Relaxed point defects in MoSSe (P63mc)

Each is one defect in a periodic cell, named by the atoms that it adds and removes. Nearby atoms may have rearranged, and its site needn't be the most stable one. Unless it was free, the lattice is the bulk crystal's, which may come from another functional.

Se in place of one Mo atom (Mo17S18Se19, charge -1, atomic moments summing to 0.8 μB), loosely relaxed in r2SCAN+rVV10:
54
Lattice="9.7139 0 0 4.8569 8.4124 0 0 0 12.7331" pbc="T T T"
S 1.781 0.894 1.562
S 4.865 0.922 1.607
S 7.944 0.895 1.565
S 4.855 6.547 1.65
S 11.317 6.558 1.619
S 3.221 3.74 1.652
S 6.472 3.752 1.653
S 9.7 3.818 1.654
S 8.104 6.554 1.65
Se 9.726 1.211 3.129
Mo 8.106 4.706 3.15
Mo 3.316 1.859 3.157
Mo 6.39 1.873 3.156
Mo 4.838 4.679 3.161
Mo 11.309 4.721 3.151
Mo 12.89 7.45 3.165
Mo 6.523 7.475 3.163
Mo 9.721 7.484 3.173
Se 3.211 3.747 4.841
Se 6.48 3.759 4.84
Se 9.699 3.792 4.844
Se 1.749 0.896 4.93
Se 4.866 0.926 4.899
Se 7.977 0.902 4.928
Se 8.105 6.533 4.858
Se 11.32 6.537 4.883
Se 4.857 6.551 4.857
S 3.24 1.87 8.057
S 6.48 1.87 8.056
S 9.716 1.872 8.057
S 4.858 4.673 8.053
S 8.099 4.673 8.054
S 11.331 4.672 8.054
S 6.478 7.476 8.056
S 9.716 7.477 8.055
S 12.954 7.478 8.055
Mo 1.624 0.937 9.576
Mo 4.863 0.937 9.575
Mo 8.102 0.938 9.576
Mo 3.241 3.743 9.576
Mo 6.482 3.744 9.575
Mo 9.719 3.743 9.578
Mo 4.862 6.543 9.574
Mo 8.101 6.543 9.576
Mo 11.338 6.543 9.575
Se 3.241 1.869 11.269
Se 6.479 1.87 11.269
Se 9.717 1.869 11.273
Se 4.859 4.673 11.271
Se 8.097 4.672 11.275
Se 11.333 4.673 11.275
Se 6.477 7.475 11.267
Se 9.718 7.475 11.27
Se 12.955 7.475 11.269

Mo in place of one S atom (Mo19S17Se18, charge +2), loosely relaxed in r2SCAN+rVV10:
54
Lattice="9.7139 0 0 4.8569 8.4124 0 0 0 12.7331" pbc="T T T"
S 1.633 0.931 1.7
S 4.866 0.941 1.706
S 8.097 0.933 1.706
S 3.241 3.74 1.699
S 6.481 3.74 1.7
S 9.721 3.748 1.703
S 4.86 6.546 1.701
S 8.096 6.544 1.705
S 11.345 6.546 1.705
Mo 3.241 1.873 3.226
Mo 6.479 1.874 3.229
Mo 9.721 1.87 3.204
Mo 4.857 4.671 3.22
Mo 8.091 4.669 3.224
Mo 11.34 4.671 3.226
Mo 6.472 7.475 3.227
Mo 9.717 7.476 3.222
Mo 12.96 7.475 3.233
Se 1.611 0.947 4.919
Se 4.863 0.938 4.915
Se 8.125 0.951 4.925
Se 3.247 3.744 4.915
Se 6.476 3.747 4.917
Se 9.721 3.728 4.92
Se 4.864 6.535 4.918
Se 8.1 6.544 4.914
Se 11.339 6.544 4.917
Mo 9.618 1.768 7.69
S 8.08 4.628 7.945
S 6.432 7.481 7.947
S 3.232 1.876 7.964
S 6.5 1.888 7.982
S 4.855 4.665 7.974
S 11.342 4.652 7.956
S 9.719 7.477 7.951
S 12.995 7.489 7.974
Mo 9.709 3.676 9.441
Mo 4.862 0.928 9.488
Mo 8.128 0.948 9.526
Mo 1.57 0.951 9.454
Mo 3.253 3.743 9.488
Mo 6.46 3.75 9.503
Mo 4.863 6.515 9.502
Mo 8.102 6.542 9.459
Mo 11.334 6.545 9.479
Se 3.228 1.871 11.176
Se 6.457 1.882 11.207
Se 9.723 1.871 11.237
Se 4.848 4.662 11.211
Se 8.096 4.669 11.168
Se 11.327 4.656 11.166
Se 12.955 7.443 11.201
Se 6.479 7.459 11.174
Se 9.708 7.466 11.169

Mo in place of one S atom (Mo19S17Se18, charge -2), loosely relaxed in r2SCAN+rVV10:
54
Lattice="9.7139 0 0 4.8569 8.4124 0 0 0 12.7331" pbc="T T T"
S 1.63 0.889 1.729
S 4.849 0.894 1.728
S 8.092 0.897 1.741
S 3.228 3.706 1.737
S 6.476 3.715 1.735
S 9.712 3.712 1.732
S 4.863 6.498 1.73
S 8.099 6.497 1.743
S 11.329 6.497 1.726
Mo 6.458 1.848 3.249
Mo 9.731 1.843 3.229
Mo 3.23 1.827 3.259
Mo 4.851 4.634 3.257
Mo 8.099 4.617 3.273
Mo 11.315 4.637 3.263
Mo 6.472 7.44 3.262
Mo 9.722 7.437 3.251
Mo 12.954 7.418 3.251
Se 8.127 0.92 4.938
Se 1.597 0.893 4.981
Se 4.857 0.897 4.955
Se 3.228 3.699 4.955
Se 6.468 3.697 4.961
Se 9.693 3.666 5.006
Se 4.855 6.507 4.954
Se 8.098 6.506 4.958
Se 11.333 6.51 4.962
Mo 8.959 1.463 7.318
S 3.237 1.903 7.928
S 4.892 4.724 7.947
S 8.119 4.69 7.924
S 11.338 4.696 7.928
S 6.477 7.536 7.924
S 9.771 7.536 7.919
S 6.68 1.984 7.955
S 13.126 7.635 7.95
Mo 1.575 0.959 9.426
Mo 4.915 0.985 9.444
Mo 9.689 3.732 9.418
Mo 3.264 3.783 9.43
Mo 8.144 6.6 9.443
Mo 11.377 6.612 9.449
Mo 6.504 3.824 9.486
Mo 4.921 6.573 9.488
Mo 8.079 0.955 9.627
Se 3.234 1.897 11.106
Se 8.155 4.733 11.146
Se 11.328 4.697 11.107
Se 6.536 7.539 11.149
Se 9.756 7.534 11.139
Se 9.739 1.914 11.163
Se 6.431 1.956 11.236
Se 4.845 4.698 11.175
Se 12.978 7.442 11.238

Mo in place of one S atom (Mo19S17Se18, charge -4), loosely relaxed in r2SCAN+rVV10:
54
Lattice="9.7139 0 0 4.8569 8.4124 0 0 0 12.7331" pbc="T T T"
S 1.61 0.978 1.73
S 4.842 0.979 1.733
S 8.075 0.967 1.734
S 3.219 3.764 1.724
S 6.461 3.771 1.732
S 9.705 3.834 1.675
S 4.838 6.573 1.711
S 8.072 6.594 1.73
S 11.317 6.594 1.736
Mo 9.698 1.984 3.193
Mo 4.833 4.712 3.237
Mo 8.096 4.718 3.23
Mo 11.308 4.708 3.243
Mo 6.418 7.516 3.239
Mo 12.97 7.504 3.247
Mo 3.223 1.903 3.258
Mo 6.459 1.902 3.26
Mo 9.685 7.542 3.253
Se 6.467 3.779 4.941
Se 8.062 6.593 4.936
Se 11.321 6.597 4.937
Se 4.844 0.98 4.975
Se 8.213 1.01 5.025
Se 3.226 3.773 4.953
Se 9.696 3.778 4.954
Se 4.839 6.582 4.968
Se 1.456 1.032 5.05
Mo 9.756 0.872 7.301
S 8.122 4.594 7.919
S 11.333 4.599 7.914
S 6.437 7.548 7.889
S 13.022 7.555 7.884
S 3.25 1.857 7.979
S 6.49 1.858 7.972
S 4.876 4.703 7.963
S 9.73 7.453 7.988
Mo 9.727 3.645 9.422
Mo 1.699 0.868 9.521
Mo 8.05 0.878 9.519
Mo 4.881 0.962 9.5
Mo 3.243 3.735 9.46
Mo 6.508 3.728 9.469
Mo 8.114 6.476 9.473
Mo 11.36 6.481 9.473
Mo 4.873 6.605 9.473
Se 9.728 1.8 11.107
Se 8.154 4.612 11.137
Se 11.316 4.607 11.138
Se 4.871 4.698 11.137
Se 3.281 1.903 11.211
Se 6.47 1.902 11.223
Se 6.527 7.421 11.197
Se 9.733 7.443 11.152
Se 12.933 7.433 11.2

Mo in place of one S atom (Mo19S17Se18, charge +1, atomic moments summing to 0.9 μB), loosely relaxed in r2SCAN+rVV10:
54
Lattice="9.7139 0 0 4.8569 8.4124 0 0 0 12.7331" pbc="T T T"
S 1.648 0.923 1.718
S 4.869 0.932 1.724
S 8.106 0.923 1.722
S 3.25 3.73 1.727
S 6.49 3.737 1.719
S 9.733 3.744 1.719
S 4.876 6.529 1.718
S 8.11 6.534 1.727
S 11.351 6.527 1.725
Mo 6.481 1.872 3.241
Mo 9.739 1.865 3.213
Mo 4.867 4.661 3.248
Mo 8.103 4.656 3.25
Mo 6.481 7.464 3.247
Mo 9.73 7.468 3.245
Mo 12.973 7.452 3.243
Mo 3.249 1.864 3.254
Mo 11.347 4.659 3.256
Se 1.614 0.931 4.946
Se 4.875 0.929 4.936
Se 8.138 0.941 4.909
Se 3.257 3.733 4.948
Se 6.486 3.734 4.943
Se 4.874 6.526 4.943
Se 8.112 6.536 4.937
Se 11.352 6.535 4.938
Se 9.723 3.708 4.953
Mo 9.079 1.486 7.36
S 8.105 4.651 7.935
S 6.44 7.523 7.936
S 9.733 7.497 7.922
S 3.205 1.873 7.955
S 6.658 1.937 7.963
S 4.877 4.694 7.971
S 11.309 4.655 7.954
S 13.079 7.595 7.963
Mo 9.674 3.674 9.45
Mo 3.246 3.754 9.446
Mo 8.121 6.573 9.439
Mo 4.892 0.932 9.451
Mo 1.531 0.952 9.453
Mo 6.502 3.783 9.496
Mo 4.893 6.557 9.5
Mo 11.337 6.586 9.453
Mo 8.097 0.938 9.65
Se 3.224 1.864 11.118
Se 11.307 4.671 11.118
Se 9.73 7.499 11.144
Se 6.418 1.91 11.238
Se 9.724 1.887 11.229
Se 4.843 4.673 11.179
Se 8.125 4.703 11.156
Se 12.949 7.416 11.242
Se 6.505 7.505 11.157

Mo in place of one S atom (Mo19S17Se18, charge -1, atomic moments summing to 0.9 μB), relaxed in r2SCAN+rVV10:
54
Lattice="9.7139 0 0 4.8569 8.4124 0 0 0 12.7331" pbc="T T T"
S 1.629 0.901 1.704
S 4.851 0.909 1.708
S 8.091 0.906 1.714
S 3.23 3.712 1.713
S 6.471 3.72 1.71
S 9.712 3.724 1.706
S 4.857 6.51 1.708
S 8.092 6.514 1.717
S 11.328 6.511 1.71
Mo 3.231 1.837 3.237
Mo 9.726 1.849 3.204
Mo 6.462 1.852 3.229
Mo 4.85 4.643 3.232
Mo 8.089 4.635 3.24
Mo 11.322 4.643 3.239
Mo 6.465 7.449 3.236
Mo 9.71 7.45 3.231
Mo 12.953 7.435 3.231
Se 1.594 0.908 4.947
Se 4.858 0.909 4.927
Se 8.125 0.927 4.914
Se 3.232 3.709 4.931
Se 6.469 3.712 4.931
Se 4.854 6.513 4.929
Se 8.093 6.515 4.929
Se 11.331 6.519 4.929
Se 9.701 3.686 4.953
Mo 8.997 1.478 7.34
S 9.765 7.523 7.939
S 3.229 1.893 7.961
S 6.67 1.973 7.983
S 4.896 4.713 7.98
S 8.125 4.669 7.954
S 11.335 4.679 7.963
S 6.474 7.53 7.957
S 13.124 7.62 7.976
Mo 1.565 0.955 9.459
Mo 4.912 0.962 9.47
Mo 9.691 3.71 9.457
Mo 3.27 3.773 9.46
Mo 6.51 3.813 9.516
Mo 4.923 6.563 9.517
Mo 8.147 6.589 9.464
Mo 11.369 6.607 9.47
Mo 8.101 0.955 9.635
Se 3.236 1.884 11.13
Se 11.332 4.69 11.129
Se 9.735 1.898 11.203
Se 4.852 4.689 11.201
Se 8.15 4.722 11.17
Se 6.533 7.523 11.171
Se 9.755 7.519 11.161
Se 6.439 1.933 11.251
Se 12.975 7.439 11.251

Mo in place of one Se atom (Mo19S18Se17, charge +2), loosely relaxed in r2SCAN+rVV10:
54
Lattice="9.7139 0 0 4.8569 8.4124 0 0 0 12.7331" pbc="T T T"
S 9.63 3.56 1.544
S 1.553 0.842 1.602
S 4.802 0.839 1.608
S 8.038 0.827 1.616
S 3.185 3.636 1.595
S 6.405 3.637 1.605
S 4.795 6.447 1.603
S 11.274 6.447 1.595
S 8.036 6.451 1.599
Mo 9.649 1.745 3.136
Mo 3.174 1.767 3.117
Mo 6.415 1.765 3.127
Mo 4.79 4.571 3.114
Mo 8.027 4.563 3.094
Mo 11.263 4.559 3.084
Mo 6.41 7.376 3.115
Mo 9.654 7.374 3.115
Mo 12.888 7.365 3.122
Se 1.568 0.829 4.822
Se 4.798 0.833 4.819
Se 8.03 0.823 4.829
Se 3.164 3.642 4.803
Se 6.422 3.646 4.812
Se 9.652 3.64 4.789
Se 4.8 6.44 4.818
Se 8.037 6.435 4.802
Se 11.266 6.422 4.802
S 9.78 1.972 8.032
S 6.575 1.949 8.146
S 4.955 4.752 8.143
S 8.082 4.825 8.085
S 11.501 4.768 8.066
S 13.04 7.542 8.129
S 9.814 7.583 8.135
S 3.328 1.915 8.165
S 6.552 7.656 8.166
Mo 9.775 3.875 9.459
Mo 8.234 1.051 9.625
Mo 11.394 6.597 9.644
Mo 4.989 1.007 9.688
Mo 1.608 1.13 9.677
Mo 3.355 3.785 9.651
Mo 6.553 3.825 9.663
Mo 4.948 6.633 9.658
Mo 8.184 6.687 9.651
Se 11.362 4.579 11.33
Se 13.04 7.559 11.324
Se 3.312 1.936 11.366
Se 6.689 1.993 11.448
Se 4.927 4.757 11.356
Se 8.111 4.825 11.4
Se 9.813 7.546 11.37
Se 6.501 7.661 11.355
Mo 9.317 2.64 11.557

Mo in place of one Se atom (Mo19S18Se17, charge -2), loosely relaxed in r2SCAN+rVV10:
54
Lattice="9.7139 0 0 4.8569 8.4124 0 0 0 12.7331" pbc="T T T"
S 9.715 3.595 1.514
S 1.597 0.9 1.579
S 4.849 0.88 1.617
S 8.087 0.899 1.595
S 3.229 3.69 1.592
S 6.473 3.69 1.59
S 4.856 6.503 1.608
S 8.083 6.486 1.594
S 11.327 6.492 1.593
Mo 3.211 1.822 3.117
Mo 6.463 1.834 3.12
Mo 9.705 1.791 3.139
Mo 4.851 4.612 3.118
Mo 8.081 4.609 3.106
Mo 11.328 4.619 3.103
Mo 6.481 7.438 3.122
Mo 9.706 7.403 3.122
Mo 12.932 7.424 3.121
Se 1.621 0.88 4.838
Se 4.843 0.877 4.818
Se 8.068 0.88 4.833
Se 3.22 3.691 4.819
Se 6.478 3.701 4.831
Se 9.711 3.684 4.803
Se 4.863 6.493 4.819
Se 8.079 6.478 4.823
Se 11.326 6.477 4.822
S 3.239 1.875 8.126
S 6.49 1.88 8.119
S 9.724 1.936 8.092
S 4.868 4.746 8.088
S 8.054 4.745 8.066
S 11.396 4.729 8.065
S 9.73 7.503 8.115
S 6.478 7.572 8.165
S 12.969 7.559 8.157
Mo 9.721 3.817 9.521
Mo 4.872 0.95 9.637
Mo 3.283 3.745 9.613
Mo 6.467 3.758 9.605
Mo 8.132 6.582 9.638
Mo 11.317 6.567 9.631
Mo 1.585 1.081 9.677
Mo 8.151 1.064 9.666
Mo 4.862 6.587 9.652
Se 6.529 1.911 11.348
Se 4.873 4.699 11.312
Se 12.968 7.549 11.323
Se 6.465 7.563 11.328
Se 3.218 1.908 11.358
Se 8.076 4.569 11.358
Se 11.375 4.555 11.356
Se 9.724 7.486 11.355
Mo 9.712 2.746 11.852

Mo in place of one Se atom (Mo19S18Se17, charge +1, atomic moments summing to 0.9 μB), loosely relaxed in r2SCAN+rVV10:
54
Lattice="9.7139 0 0 4.8569 8.4124 0 0 0 12.7331" pbc="T T T"
S 1.555 0.842 1.609
S 4.803 0.841 1.615
S 8.04 0.833 1.621
S 3.19 3.637 1.606
S 6.408 3.639 1.61
S 9.642 3.566 1.554
S 4.799 6.449 1.61
S 11.276 6.448 1.604
S 8.039 6.453 1.603
Mo 9.652 1.747 3.145
Mo 3.178 1.769 3.128
Mo 6.417 1.77 3.134
Mo 4.795 4.573 3.125
Mo 8.03 4.566 3.103
Mo 11.271 4.562 3.097
Mo 6.414 7.376 3.125
Mo 9.656 7.377 3.124
Mo 12.891 7.37 3.129
Se 1.571 0.829 4.833
Se 4.8 0.834 4.828
Se 8.031 0.827 4.838
Se 3.17 3.644 4.815
Se 6.427 3.648 4.821
Se 9.656 3.643 4.799
Se 4.802 6.444 4.827
Se 8.041 6.437 4.812
Se 11.271 6.428 4.813
S 9.778 1.979 8.037
S 3.314 1.923 8.144
S 6.55 1.94 8.126
S 4.922 4.774 8.103
S 8.092 4.813 8.061
S 11.454 4.77 8.073
S 9.796 7.567 8.13
S 13.012 7.579 8.141
S 6.545 7.642 8.159
Mo 9.746 3.847 9.489
Mo 8.233 1.104 9.631
Mo 3.339 3.792 9.627
Mo 6.529 3.821 9.615
Mo 4.93 6.64 9.641
Mo 11.377 6.605 9.645
Mo 8.178 6.659 9.642
Mo 4.958 1.002 9.671
Mo 1.613 1.13 9.667
Se 11.372 4.589 11.333
Se 4.923 4.759 11.319
Se 6.504 7.639 11.332
Se 13.038 7.591 11.311
Se 3.301 1.95 11.353
Se 6.654 1.992 11.378
Se 8.132 4.72 11.356
Se 9.79 7.54 11.36
Mo 9.564 2.611 11.71

Mo in place of one Se atom (Mo19S18Se17, charge -1, atomic moments summing to 0.9 μB), loosely relaxed in r2SCAN+rVV10:
54
Lattice="9.7139 0 0 4.8569 8.4124 0 0 0 12.7331" pbc="T T T"
S 1.601 0.883 1.619
S 4.849 0.879 1.635
S 8.092 0.89 1.62
S 9.706 3.601 1.554
S 3.236 3.68 1.625
S 6.464 3.68 1.625
S 4.848 6.491 1.63
S 8.085 6.486 1.621
S 11.324 6.487 1.622
Mo 3.222 1.809 3.147
Mo 6.465 1.814 3.148
Mo 4.847 4.609 3.145
Mo 8.083 4.604 3.125
Mo 11.32 4.604 3.121
Mo 6.467 7.419 3.146
Mo 9.703 7.412 3.145
Mo 12.935 7.421 3.144
Mo 9.704 1.788 3.163
Se 4.846 0.874 4.847
Se 3.221 3.684 4.839
Se 6.477 3.689 4.844
Se 9.707 3.682 4.823
Se 4.85 6.488 4.845
Se 8.087 6.476 4.838
Se 11.323 6.474 4.836
Se 1.619 0.869 4.856
Se 8.078 0.872 4.856
S 8.057 4.745 8.05
S 11.394 4.74 8.05
S 3.241 1.889 8.101
S 6.488 1.888 8.099
S 9.724 1.944 8.063
S 4.869 4.752 8.068
S 9.73 7.506 8.097
S 6.487 7.575 8.137
S 12.971 7.571 8.133
Mo 9.723 3.81 9.506
Mo 4.865 0.952 9.62
Mo 1.583 1.079 9.646
Mo 8.158 1.081 9.643
Mo 3.286 3.758 9.59
Mo 6.462 3.766 9.585
Mo 4.87 6.601 9.625
Mo 8.128 6.589 9.619
Mo 11.33 6.585 9.614
Se 3.216 1.915 11.327
Se 6.521 1.92 11.318
Se 8.085 4.588 11.323
Se 11.364 4.572 11.32
Se 4.87 4.714 11.287
Se 9.726 7.492 11.329
Se 6.464 7.576 11.304
Se 12.981 7.569 11.299
Mo 9.712 2.691 11.811

One Se vacancy (Mo38S38Se37, charge -2), relaxed in r2SCAN+rVV10:
113
Lattice="-11.3328 -8.4124 0 -12.9518 5.6083 0 -6.4759 0 -12.7331" pbc="T T T"
S -16.189 -7.482 -11.077
S -24.285 -4.684 -11.073
S -21.05 -4.679 -11.077
S -17.809 -4.677 -11.077
S -14.57 -4.677 -11.076
S -25.903 -1.876 -11.076
S -22.668 -1.876 -11.076
S -19.428 -1.874 -11.077
S -16.187 -1.872 -11.075
S -12.952 -1.873 -11.072
S -9.718 -1.872 -11.075
S -24.286 0.93 -11.075
S -21.047 0.93 -11.077
S -17.805 0.932 -11.077
S -14.565 0.932 -11.071
S -11.338 0.932 -11.072
S -8.099 0.932 -11.077
S -19.428 3.735 -11.079
S -16.187 3.733 -11.077
Mo -17.809 -6.548 -9.555
Mo -14.57 -6.548 -9.555
Mo -25.904 -3.746 -9.553
Mo -22.667 -3.744 -9.553
Mo -19.43 -3.743 -9.555
Mo -16.189 -3.743 -9.554
Mo -12.952 -3.742 -9.551
Mo -24.286 -0.94 -9.553
Mo -21.048 -0.94 -9.556
Mo -17.808 -0.938 -9.555
Mo -14.569 -0.939 -9.55
Mo -11.335 -0.938 -9.551
Mo -8.096 -0.939 -9.556
Mo -22.666 1.865 -9.554
Mo -19.427 1.865 -9.557
Mo -16.188 1.865 -9.552
Mo -9.717 1.865 -9.553
Mo -17.808 4.668 -9.556
Mo -12.952 1.864 -9.543
Se -16.19 -7.483 -7.858
Se -21.047 -4.678 -7.855
Se -17.81 -4.678 -7.859
Se -14.572 -4.68 -7.856
Se -11.332 -4.679 -7.855
Se -25.905 -1.875 -7.856
Se -22.666 -1.873 -7.857
Se -19.428 -1.872 -7.858
Se -16.191 -1.873 -7.856
Se -12.951 -1.874 -7.852
Se -9.713 -1.875 -7.857
Se -21.046 0.93 -7.858
Se -17.809 0.93 -7.858
Se -14.572 0.929 -7.85
Se -8.095 0.93 -7.858
Se -19.427 3.734 -7.86
Se -16.191 3.735 -7.856
Se -12.952 3.737 -7.852
Se -11.33 0.93 -7.849
S -17.805 -6.53 -4.842
S -19.45 -3.721 -4.784
S -16.174 -3.717 -4.783
S -4.85 -0.953 -4.757
S -8.091 -0.949 -4.756
S -14.629 -6.575 -4.724
S -11.359 -6.555 -4.712
S -22.677 -3.752 -4.724
S -12.947 -3.744 -4.725
S -9.711 -3.747 -4.711
S -21.063 -0.951 -4.723
S -17.806 -0.945 -4.73
S -14.554 -0.934 -4.714
S -11.309 -0.939 -4.707
S -19.427 1.831 -4.733
S -9.653 1.835 -4.721
S -16.176 1.864 -4.709
S -12.928 1.858 -4.705
S -14.584 4.665 -4.705
Mo -17.813 -4.677 -3.36
Mo -7.919 0.879 -3.257
Mo -5.022 0.877 -3.261
Mo -12.993 -7.487 -3.201
Mo -21.018 -4.672 -3.231
Mo -14.601 -4.671 -3.233
Mo -11.338 -4.682 -3.197
Mo -8.095 -4.698 -3.2
Mo -22.681 -1.885 -3.198
Mo -19.428 -1.89 -3.221
Mo -16.186 -1.886 -3.218
Mo -12.938 -1.878 -3.195
Mo -9.686 -1.871 -3.194
Mo -6.472 -1.895 -3.232
Mo -17.802 0.918 -3.206
Mo -14.555 0.928 -3.186
Mo -11.289 0.925 -3.198
Mo -16.207 3.74 -3.193
Mo -12.953 3.731 -3.191
Se -14.729 -6.565 -1.56
Se -19.361 -3.828 -1.558
Se -16.263 -3.829 -1.558
Se -9.551 1.847 -1.557
Se -11.366 -6.554 -1.507
Se -22.642 -3.764 -1.516
Se -12.979 -3.763 -1.518
Se -6.472 -3.754 -1.521
Se -9.706 -3.745 -1.505
Se -21.044 -0.97 -1.51
Se -17.806 -0.965 -1.522
Se -14.571 -0.961 -1.504
Se -11.306 -0.935 -1.502
Se -8.009 -0.904 -1.5
Se -4.933 -0.907 -1.501
Se -16.193 1.866 -1.503
Se -12.915 1.861 -1.499
Se -14.59 4.678 -1.5

One S vacancy (Mo38S37Se38, charge -2), relaxed in r2SCAN+rVV10:
113
Lattice="-11.3328 -8.4124 0 -12.9518 5.6083 0 -6.4759 0 -12.7331" pbc="T T T"
S -16.188 -7.479 -11.081
S -24.287 -4.672 -11.076
S -21.049 -4.67 -11.082
S -17.81 -4.67 -11.083
S -14.571 -4.674 -11.079
S -25.906 -1.87 -11.079
S -22.666 -1.868 -11.079
S -19.427 -1.867 -11.08
S -16.189 -1.869 -11.079
S -12.953 -1.868 -11.076
S -9.713 -1.869 -11.081
S -24.284 0.934 -11.078
S -21.046 0.936 -11.079
S -17.807 0.937 -11.079
S -14.572 0.937 -11.077
S -11.334 0.936 -11.079
S -8.098 0.933 -11.083
S -19.427 3.739 -11.08
S -16.192 3.741 -11.077
Mo -17.809 -6.543 -9.566
Mo -14.573 -6.544 -9.554
Mo -25.907 -3.738 -9.554
Mo -22.665 -3.738 -9.556
Mo -19.43 -3.739 -9.559
Mo -16.192 -3.741 -9.558
Mo -12.952 -3.738 -9.555
Mo -24.287 -0.936 -9.557
Mo -21.046 -0.934 -9.556
Mo -17.809 -0.933 -9.557
Mo -14.572 -0.934 -9.555
Mo -11.333 -0.933 -9.557
Mo -8.093 -0.934 -9.558
Mo -22.665 1.871 -9.557
Mo -19.427 1.872 -9.555
Mo -16.191 1.875 -9.554
Mo -12.952 1.87 -9.555
Mo -9.715 1.874 -9.56
Mo -17.81 4.675 -9.554
Se -16.195 -7.476 -7.856
Se -21.046 -4.674 -7.859
Se -17.811 -4.68 -7.862
Se -14.573 -4.674 -7.858
Se -11.332 -4.674 -7.86
Se -25.907 -1.87 -7.855
Se -22.666 -1.869 -7.86
Se -19.428 -1.872 -7.858
Se -16.192 -1.873 -7.86
Se -12.952 -1.867 -7.858
Se -9.712 -1.866 -7.859
Se -21.047 0.936 -7.86
Se -17.809 0.936 -7.856
Se -14.571 0.935 -7.857
Se -11.331 0.937 -7.857
Se -8.092 0.939 -7.862
Se -19.428 3.742 -7.855
Se -16.193 3.743 -7.853
Se -12.951 3.738 -7.856
S -11.352 -6.525 -4.756
S -19.444 -3.798 -4.769
S -22.674 -3.729 -4.752
S -12.973 -3.743 -4.752
S -9.705 -3.71 -4.767
S -21.052 -0.934 -4.769
S -17.819 -0.946 -4.766
S -14.584 -0.95 -4.772
S -11.322 -0.917 -4.767
S -19.429 1.899 -4.752
S -16.204 1.879 -4.765
S -12.951 1.878 -4.764
S -9.666 1.922 -4.771
S -14.648 -6.561 -4.727
S -16.266 -3.831 -4.718
S -4.877 -0.86 -4.737
S -8.048 -0.814 -4.717
S -14.587 4.685 -4.747
Mo -12.953 -1.86 -3.252
Mo -14.577 0.929 -3.252
Mo -12.96 -7.467 -3.223
Mo -21.058 -4.661 -3.216
Mo -17.917 -4.741 -3.196
Mo -14.584 -4.699 -3.225
Mo -11.33 -4.653 -3.242
Mo -8.096 -4.664 -3.248
Mo -22.675 -1.855 -3.242
Mo -19.438 -1.88 -3.245
Mo -16.206 -1.886 -3.245
Mo -9.703 -1.837 -3.243
Mo -6.452 -1.837 -3.224
Mo -17.816 0.933 -3.246
Mo -11.321 0.956 -3.247
Mo -8.08 1.076 -3.199
Mo -16.198 3.742 -3.227
Mo -12.961 3.748 -3.239
Mo -4.841 0.919 -3.119
Se -12.961 -3.725 -1.552
Se -9.706 -3.71 -1.552
Se -21.048 -0.925 -1.553
Se -17.813 -0.942 -1.558
Se -14.58 -0.943 -1.557
Se -11.326 -0.919 -1.56
Se -16.19 1.86 -1.551
Se -12.957 1.869 -1.555
Se -14.551 -6.534 -1.496
Se -11.333 -6.522 -1.544
Se -16.226 -3.759 -1.546
Se -22.686 -3.721 -1.537
Se -19.431 -3.725 -1.514
Se -6.48 -3.727 -1.55
Se -4.843 -0.958 -1.493
Se -8.089 -0.882 -1.544
Se -9.72 1.875 -1.515
Se -6.461 1.869 -1.481
Se -14.577 4.678 -1.535
